Relaxed structures from a DFT study of CO2 adsorbed on Ir(111) precovered with 9.7 O per nm²

They can include metastable forms and reference structures, such as a clean host or a free molecule. Learned potentials proposed many of the starting structures, and made any amorphous part.

A slab (CIr96O12), relaxed in rev-vdW-DF2 with the first 64 atoms held:
109
Lattice="10.9144 0 0 -5.4572 9.4522 0 0 0 27.5" pbc="T T F"
Ir 1.364 0.788 6
Ir 4.093 0.788 6
Ir 6.822 0.788 6
Ir 9.55 0.788 6
Ir 0 3.151 6
Ir 2.729 3.151 6
Ir 5.457 3.151 6
Ir 8.186 3.151 6
Ir -1.364 5.514 6
Ir 1.364 5.514 6
Ir 4.093 5.514 6
Ir 6.822 5.514 6
Ir -2.729 7.877 6
Ir 0 7.877 6
Ir 2.729 7.877 6
Ir 5.457 7.877 6
Ir 0 0 8.228
Ir 2.729 0 8.228
Ir 5.457 0 8.228
Ir 8.186 0 8.228
Ir -1.364 2.363 8.228
Ir 1.364 2.363 8.228
Ir 4.093 2.363 8.228
Ir 6.822 2.363 8.228
Ir -2.729 4.726 8.228
Ir 0 4.726 8.228
Ir 2.729 4.726 8.228
Ir 5.457 4.726 8.228
Ir -4.093 7.089 8.228
Ir -1.364 7.089 8.228
Ir 1.364 7.089 8.228
Ir 4.093 7.089 8.228
Ir 0 1.575 10.456
Ir 2.729 1.575 10.456
Ir 5.457 1.575 10.456
Ir 8.186 1.575 10.456
Ir -1.364 3.938 10.456
Ir 1.364 3.938 10.456
Ir 4.093 3.938 10.456
Ir 6.822 3.938 10.456
Ir -2.729 6.301 10.456
Ir 0 6.301 10.456
Ir 2.729 6.301 10.456
Ir 5.457 6.301 10.456
Ir -4.093 8.665 10.456
Ir -1.364 8.665 10.456
Ir 1.364 8.665 10.456
Ir 4.093 8.665 10.456
Ir 1.364 0.788 12.684
Ir 4.093 0.788 12.684
Ir 6.822 0.788 12.684
Ir 9.55 0.788 12.684
Ir 0 3.151 12.684
Ir 2.729 3.151 12.684
Ir 5.457 3.151 12.684
Ir 8.186 3.151 12.684
Ir -1.364 5.514 12.684
Ir 1.364 5.514 12.684
Ir 4.093 5.514 12.684
Ir 6.822 5.514 12.684
Ir -2.729 7.877 12.684
Ir 0 7.877 12.684
Ir 2.729 7.877 12.684
Ir 5.457 7.877 12.684
Ir -2.715 9.441 14.848
Ir 10.908 0 14.923
Ir 1.363 2.347 14.899
Ir 4.096 2.365 14.932
Ir 6.837 2.373 14.91
Ir 9.541 2.372 14.905
Ir 0.003 4.745 14.889
Ir 2.73 4.717 14.915
Ir 5.456 4.729 14.862
Ir 8.184 4.706 14.909
Ir -1.376 7.087 14.909
Ir 1.371 7.082 14.934
Ir 4.115 7.102 14.923
Ir 6.818 7.08 14.942
Ir 0.005 9.448 14.928
Ir 2.716 9.442 14.894
Ir 2.724 1.532 17.087
Ir 0.047 1.57 17.141
Ir 5.415 1.577 17.139
Ir 1.39 3.918 17.095
Ir 2.692 6.202 17.149
Ir -4.06 8.688 17.099
Ir 8.216 1.642 17.19
Ir -1.38 3.905 17.176
Ir 4.031 3.882 17.187
Ir 6.853 3.93 17.214
Ir -2.745 6.334 17.154
Ir 0.029 6.271 17.165
Ir 5.473 6.343 17.204
Ir -1.439 8.698 17.151
Ir 1.357 8.672 17.199
Ir 4.189 8.67 17.182
O 6.806 0.831 18.425
O 5.406 3.122 18.449
O 0.108 3.155 18.447
O -1.359 5.515 18.429
O 4.071 5.482 18.445
O 2.785 7.817 18.378
O -0.067 7.868 18.434
O 2.643 0.046 18.533
O 9.622 0.795 18.462
O 6.839 5.552 18.479
O 2.594 2.733 20.47
C 1.746 1.973 20.742
O 0.899 1.215 21.012

A slab (CIr96O12), relaxed in rev-vdW-DF2 with the first 64 atoms held:
109
Lattice="10.9144 0 0 -5.4572 9.4522 0 0 0 27.5" pbc="T T F"
Ir 1.364 0.788 6
Ir 4.093 0.788 6
Ir 6.822 0.788 6
Ir 9.55 0.788 6
Ir 0 3.151 6
Ir 2.729 3.151 6
Ir 5.457 3.151 6
Ir 8.186 3.151 6
Ir -1.364 5.514 6
Ir 1.364 5.514 6
Ir 4.093 5.514 6
Ir 6.822 5.514 6
Ir -2.729 7.877 6
Ir 0 7.877 6
Ir 2.729 7.877 6
Ir 5.457 7.877 6
Ir 0 0 8.228
Ir 2.729 0 8.228
Ir 5.457 0 8.228
Ir 8.186 0 8.228
Ir -1.364 2.363 8.228
Ir 1.364 2.363 8.228
Ir 4.093 2.363 8.228
Ir 6.822 2.363 8.228
Ir -2.729 4.726 8.228
Ir 0 4.726 8.228
Ir 2.729 4.726 8.228
Ir 5.457 4.726 8.228
Ir -4.093 7.089 8.228
Ir -1.364 7.089 8.228
Ir 1.364 7.089 8.228
Ir 4.093 7.089 8.228
Ir 0 1.575 10.456
Ir 2.729 1.575 10.456
Ir 5.457 1.575 10.456
Ir 8.186 1.575 10.456
Ir -1.364 3.938 10.456
Ir 1.364 3.938 10.456
Ir 4.093 3.938 10.456
Ir 6.822 3.938 10.456
Ir -2.729 6.301 10.456
Ir 0 6.301 10.456
Ir 2.729 6.301 10.456
Ir 5.457 6.301 10.456
Ir -4.093 8.665 10.456
Ir -1.364 8.665 10.456
Ir 1.364 8.665 10.456
Ir 4.093 8.665 10.456
Ir 1.364 0.788 12.684
Ir 4.093 0.788 12.684
Ir 6.822 0.788 12.684
Ir 9.55 0.788 12.684
Ir 0 3.151 12.684
Ir 2.729 3.151 12.684
Ir 5.457 3.151 12.684
Ir 8.186 3.151 12.684
Ir -1.364 5.514 12.684
Ir 1.364 5.514 12.684
Ir 4.093 5.514 12.684
Ir 6.822 5.514 12.684
Ir -2.729 7.877 12.684
Ir 0 7.877 12.684
Ir 2.729 7.877 12.684
Ir 5.457 7.877 12.684
Ir 2.732 0 14.937
Ir 5.48 0.011 14.911
Ir 10.894 0.01 14.919
Ir -1.346 2.372 14.912
Ir 1.378 2.355 14.888
Ir 4.079 2.352 14.887
Ir 6.806 2.37 14.916
Ir 0.021 4.737 14.909
Ir 2.732 4.724 14.935
Ir 5.444 4.737 14.907
Ir 8.189 4.703 14.905
Ir -4.073 7.1 14.901
Ir -1.379 7.099 14.905
Ir 1.348 7.076 14.886
Ir 4.109 7.075 14.882
Ir 2.728 9.428 14.914
Ir 8.188 1.57 17.073
Ir -1.4 3.891 17.143
Ir 6.873 3.906 17.141
Ir 0.053 6.278 17.147
Ir 2.734 6.293 17.113
Ir 5.416 6.278 17.147
Ir -2.723 6.358 17.142
Ir -4.063 8.629 17.149
Ir -0.059 1.556 17.174
Ir 2.735 1.621 17.244
Ir 5.523 1.562 17.175
Ir 1.369 4.021 17.186
Ir 4.108 4.02 17.184
Ir -1.394 8.63 17.151
Ir 1.404 8.704 17.174
Ir 4.066 8.698 17.169
O 1.308 0.747 18.439
O 4.162 0.747 18.442
O -0.023 3.161 18.446
O 5.503 3.163 18.443
O -1.367 5.497 18.41
O 6.838 5.506 18.417
O 0.018 7.875 18.421
O 5.445 7.872 18.426
O 2.736 3.25 18.472
O 2.733 7.82 18.464
O 8.207 1.654 20.002
C 8.239 2.708 20.521
O 8.27 3.754 21.032

A slab (CIr96O12), relaxed in rev-vdW-DF2 with the first 64 atoms held:
109
Lattice="10.9144 0 0 -5.4572 9.4522 0 0 0 27.5" pbc="T T F"
Ir 1.364 0.788 6
Ir 4.093 0.788 6
Ir 6.822 0.788 6
Ir 9.55 0.788 6
Ir 0 3.151 6
Ir 2.729 3.151 6
Ir 5.457 3.151 6
Ir 8.186 3.151 6
Ir -1.364 5.514 6
Ir 1.364 5.514 6
Ir 4.093 5.514 6
Ir 6.822 5.514 6
Ir -2.729 7.877 6
Ir 0 7.877 6
Ir 2.729 7.877 6
Ir 5.457 7.877 6
Ir 0 0 8.228
Ir 2.729 0 8.228
Ir 5.457 0 8.228
Ir 8.186 0 8.228
Ir -1.364 2.363 8.228
Ir 1.364 2.363 8.228
Ir 4.093 2.363 8.228
Ir 6.822 2.363 8.228
Ir -2.729 4.726 8.228
Ir 0 4.726 8.228
Ir 2.729 4.726 8.228
Ir 5.457 4.726 8.228
Ir -4.093 7.089 8.228
Ir -1.364 7.089 8.228
Ir 1.364 7.089 8.228
Ir 4.093 7.089 8.228
Ir 0 1.575 10.456
Ir 2.729 1.575 10.456
Ir 5.457 1.575 10.456
Ir 8.186 1.575 10.456
Ir -1.364 3.938 10.456
Ir 1.364 3.938 10.456
Ir 4.093 3.938 10.456
Ir 6.822 3.938 10.456
Ir -2.729 6.301 10.456
Ir 0 6.301 10.456
Ir 2.729 6.301 10.456
Ir 5.457 6.301 10.456
Ir -4.093 8.665 10.456
Ir -1.364 8.665 10.456
Ir 1.364 8.665 10.456
Ir 4.093 8.665 10.456
Ir 1.364 0.788 12.684
Ir 4.093 0.788 12.684
Ir 6.822 0.788 12.684
Ir 9.55 0.788 12.684
Ir 0 3.151 12.684
Ir 2.729 3.151 12.684
Ir 5.457 3.151 12.684
Ir 8.186 3.151 12.684
Ir -1.364 5.514 12.684
Ir 1.364 5.514 12.684
Ir 4.093 5.514 12.684
Ir 6.822 5.514 12.684
Ir -2.729 7.877 12.684
Ir 0 7.877 12.684
Ir 2.729 7.877 12.684
Ir 5.457 7.877 12.684
Ir 0.002 0 14.846
Ir -2.727 4.727 14.847
Ir 5.457 0.002 14.859
Ir 1.368 2.359 14.919
Ir 4.112 2.375 14.915
Ir 6.82 2.361 14.943
Ir 9.538 2.356 14.884
Ir 0.004 4.719 14.923
Ir 2.728 4.728 14.859
Ir 5.456 4.72 14.948
Ir -1.36 7.085 14.92
Ir 1.383 7.101 14.915
Ir 4.091 7.087 14.943
Ir 6.809 7.082 14.884
Ir -2.724 9.445 14.923
Ir 2.727 9.445 14.947
Ir 2.634 1.514 17.147
Ir 0.027 1.574 17.101
Ir -1.346 3.951 17.107
Ir -0.095 6.24 17.148
Ir -2.703 6.301 17.104
Ir -4.074 8.678 17.104
Ir 5.44 1.598 17.199
Ir 8.206 1.588 17.208
Ir 1.293 3.877 17.174
Ir 4.105 3.893 17.202
Ir 6.81 3.924 17.189
Ir 2.712 6.324 17.198
Ir 5.479 6.311 17.208
Ir -1.436 8.603 17.174
Ir 1.378 8.62 17.201
Ir 4.081 8.649 17.186
O 4.028 0.757 18.418
O 9.647 0.817 18.442
O 2.68 3.09 18.434
O 1.301 5.483 18.418
O 6.919 5.543 18.445
O -0.048 7.817 18.435
O 5.534 7.943 18.449
O 6.804 0.764 18.459
O 8.263 3.218 18.451
O 4.075 5.49 18.459
O 1.124 0.657 20.499
C 0.194 0.12 20.967
O 4.726 9.039 21.44

A slab (CIr96O12), relaxed in rev-vdW-DF2 with the first 64 atoms held:
109
Lattice="10.9144 0 0 -5.4572 9.4522 0 0 0 27.5" pbc="T T F"
Ir 1.364 0.788 6
Ir 4.093 0.788 6
Ir 6.822 0.788 6
Ir 9.55 0.788 6
Ir 0 3.151 6
Ir 2.729 3.151 6
Ir 5.457 3.151 6
Ir 8.186 3.151 6
Ir -1.364 5.514 6
Ir 1.364 5.514 6
Ir 4.093 5.514 6
Ir 6.822 5.514 6
Ir -2.729 7.877 6
Ir 0 7.877 6
Ir 2.729 7.877 6
Ir 5.457 7.877 6
Ir 0 0 8.228
Ir 2.729 0 8.228
Ir 5.457 0 8.228
Ir 8.186 0 8.228
Ir -1.364 2.363 8.228
Ir 1.364 2.363 8.228
Ir 4.093 2.363 8.228
Ir 6.822 2.363 8.228
Ir -2.729 4.726 8.228
Ir 0 4.726 8.228
Ir 2.729 4.726 8.228
Ir 5.457 4.726 8.228
Ir -4.093 7.089 8.228
Ir -1.364 7.089 8.228
Ir 1.364 7.089 8.228
Ir 4.093 7.089 8.228
Ir 0 1.575 10.456
Ir 2.729 1.575 10.456
Ir 5.457 1.575 10.456
Ir 8.186 1.575 10.456
Ir -1.364 3.938 10.456
Ir 1.364 3.938 10.456
Ir 4.093 3.938 10.456
Ir 6.822 3.938 10.456
Ir -2.729 6.301 10.456
Ir 0 6.301 10.456
Ir 2.729 6.301 10.456
Ir 5.457 6.301 10.456
Ir -4.093 8.665 10.456
Ir -1.364 8.665 10.456
Ir 1.364 8.665 10.456
Ir 4.093 8.665 10.456
Ir 1.364 0.788 12.684
Ir 4.093 0.788 12.684
Ir 6.822 0.788 12.684
Ir 9.55 0.788 12.684
Ir 0 3.151 12.684
Ir 2.729 3.151 12.684
Ir 5.457 3.151 12.684
Ir 8.186 3.151 12.684
Ir -1.364 5.514 12.684
Ir 1.364 5.514 12.684
Ir 4.093 5.514 12.684
Ir 6.822 5.514 12.684
Ir -2.729 7.877 12.684
Ir 0 7.877 12.684
Ir 2.729 7.877 12.684
Ir 5.457 7.877 12.684
Ir 0.002 0 14.847
Ir -2.727 4.727 14.846
Ir 5.457 0.002 14.859
Ir 1.369 2.359 14.919
Ir 4.112 2.375 14.915
Ir 6.819 2.361 14.943
Ir 9.538 2.355 14.882
Ir 0.005 4.719 14.922
Ir 2.729 4.728 14.858
Ir 5.456 4.719 14.948
Ir -1.36 7.085 14.919
Ir 1.383 7.101 14.914
Ir 4.09 7.087 14.943
Ir 6.809 7.082 14.884
Ir -2.724 9.445 14.924
Ir 2.727 9.446 14.948
Ir 2.634 1.515 17.149
Ir 0.026 1.575 17.105
Ir -1.346 3.951 17.1
Ir -0.095 6.242 17.145
Ir -2.702 6.3 17.105
Ir -4.075 8.677 17.108
Ir 5.442 1.599 17.198
Ir 8.209 1.588 17.21
Ir 1.295 3.876 17.17
Ir 4.106 3.894 17.201
Ir 6.811 3.924 17.189
Ir 2.712 6.324 17.199
Ir 5.479 6.313 17.211
Ir -1.435 8.603 17.174
Ir 1.378 8.62 17.201
Ir 4.082 8.65 17.19
O 4.03 0.757 18.418
O 9.648 0.816 18.443
O 2.681 3.092 18.434
O 1.298 5.481 18.42
O 6.92 5.542 18.443
O -0.048 7.816 18.434
O 6.805 0.764 18.459
O 8.265 3.219 18.452
O 4.074 5.49 18.46
O 5.534 7.944 18.451
O -0.069 3.337 20.629
C -0.65 4.352 20.637
O -1.232 5.367 20.638
